Relaxed surfaces of Sr2Sn3O8 (C2/m)

Miller indices refer to the conventional cell with roughly a = 11.9 Å, b = 6.4 Å, c = 5.4 Å, beta = 110.5°. A slab's termination, or an adsorbate's site, needn't be the most stable one. Unless it was free, the lattice is the bulk crystal's, which may come from another functional.

A (100) slab (16 O, 6 Sn and 4 Sr atoms), relaxed in r2SCAN:
26
Lattice="5.405 0 0 0 6.4316 0 0 0 25.8959" pbc="T T F"
Sr 3.272 0 8.025
O 0.043 0 8.873
O 2.386 1.783 9.099
O 5.129 3.216 9.091
O 2.386 4.649 9.099
Sn 0.641 1.566 10.123
Sn 0.641 4.866 10.123
Sn 3.352 3.216 10.191
O 1.536 3.216 11.245
O 1.273 0 11.29
O 4.367 1.793 11.296
O 4.367 4.639 11.296
Sr 3.342 0 12.609
Sr 5.387 3.216 13.287
O 4.363 1.423 14.6
O 2.051 3.216 14.606
O 4.363 5.008 14.6
O 1.788 0 14.651
Sn 5.377 0 15.705
Sn 2.683 1.65 15.773
Sn 2.683 4.782 15.773
O 3.6 0 16.805
O 0.938 1.433 16.797
O 0.938 4.998 16.797
O 3.281 3.216 17.023
Sr 0.052 3.216 17.871

A (31-1) slab (32 O, 12 Sn and 8 Sr atoms), relaxed in r2SCAN:
52
Lattice="7.2535 0 0 0.3744 8.3929 0 0 0 27.3304" pbc="T T F"
O 4.875 5.139 7.796
O 0.776 5.735 7.77
O 4.812 7.994 8.127
Sn 6.303 6.509 8.278
Sr 2.472 7.281 8.746
O 7.358 8.262 8.787
Sr 1.347 3.734 8.878
Sn 5.411 1.079 9.053
O 3.676 2.374 9.23
O 6.356 2.833 9.324
Sn 4.788 4.219 9.575
O 3.033 5.231 10.047
O 6.144 5.641 10.148
O 2.079 0.173 10.897
O 5.099 0.804 11.018
Sn 3.294 1.759 11.303
O 1.782 3.147 11.398
O 4.477 3.536 11.648
Sr 6.794 2.482 12.093
Sn 2.85 4.811 12.057
Sr 6.169 7.109 12.08
O 1.197 6.038 12.46
O 3.883 6.483 12.691
Sn 2.342 7.845 12.815
O 3.218 1.022 13.214
O 0.208 0.432 13.26
O 6.887 3.779 14.117
O 2.644 4.37 14.071
Sn 0.884 5.349 14.515
O 6.596 6.712 14.639
O 2.029 7.157 14.87
Sr 3.311 2.319 15.237
Sr 4.311 6.086 15.251
Sn 0.376 8.383 15.274
O 5.628 1.265 15.683
O 1.07 1.655 15.932
Sn 6.811 3.043 16.027
O 5.006 3.997 16.312
O 0.773 4.628 16.433
O 4.335 7.554 17.183
O 7.447 7.963 17.284
Sn 5.317 0.583 17.756
O 3.749 1.968 18.006
O 6.429 2.428 18.101
Sn 4.694 3.722 18.278
Sr 1.505 1.067 18.452
O 3.121 4.933 18.543
Sr 0.754 5.913 18.584
Sn 4.176 6.686 19.052
O 5.668 5.201 19.203
O 5.605 8.056 19.534
O 2.449 7.459 19.561

A (110) slab (16 O, 6 Sn and 4 Sr atoms), relaxed in r2SCAN:
26
Lattice="5.405 0 0 -2.0809 6.447 0 0 0 25.3583" pbc="T T F"
O 1.245 3.669 7.93
O 4.33 0.195 8.098
Sr 3.398 2.619 8.262
Sn 0.76 5.388 8.639
O -1.1 4.732 9.197
O 1.879 0.836 9.329
Sn 0.043 0.012 9.837
O 4.413 1.68 10.502
O 1.59 5.492 10.57
Sn 2.734 0.826 11.349
Sr -0.058 3.699 11.497
O -1.051 6.161 11.641
O 2.047 2.612 12.068
O 3.358 0.596 13.29
O -1.029 3.494 13.717
Sr 3.382 5.956 13.862
Sn 2.671 2.382 14.009
O 1.734 4.163 14.789
O 0.992 1.528 14.856
Sn -0.043 3.196 15.522
O 3.526 2.372 16.03
O -0.98 4.923 16.161
Sn 2.564 4.267 16.719
Sr 2.007 0.589 17.097
O 1.075 3.013 17.26
O 2.08 5.986 17.428

A (111) slab (24 O, 9 Sn and 6 Sr atoms), relaxed in r2SCAN:
39
Lattice="6.7745 0 0 -1.3928 8.2849 0 0 0 25.8158" pbc="T T F"
O 3.817 6.343 7.809
O 5.426 1.235 8.635
O 1.331 7.895 8.883
Sr 1.168 1.301 8.963
Sn 3.757 4.799 8.967
O 3.054 2.984 9.34
Sn 3.252 7.732 9.257
O 5.578 4.14 9.379
Sr 0.271 6.041 10.053
Sn 4.908 2.37 10.211
O 5.17 7.524 10.175
O 2.782 5.858 10.334
O 4.417 0.531 11.128
O 0.066 2.007 11.176
Sn 6.327 0.044 12.021
O 4.48 3.267 12.02
O 0.212 4.973 12.25
Sr 2.846 5.017 12.645
O 0.09 7.826 12.584
Sn -0.401 3.131 12.908
Sr 3.126 1.245 13.171
O 4.49 6.721 13.232
O 5.76 1.289 13.566
O 1.493 2.995 13.796
Sn -0.355 6.218 13.795
O 5.907 4.255 14.64
O 1.556 5.731 14.688
O 3.19 0.404 15.481
Sn 1.064 3.892 15.605
O -0.591 7.022 15.641
Sr 5.702 0.221 15.763
O 0.394 2.122 16.437
O 2.918 3.278 16.476
Sn 1.328 6.815 16.559
Sn 2.216 1.463 16.848
Sr 4.804 4.961 16.853
O 3.249 6.651 16.932
O 0.547 5.027 17.181
O 0.762 8.204 18.007
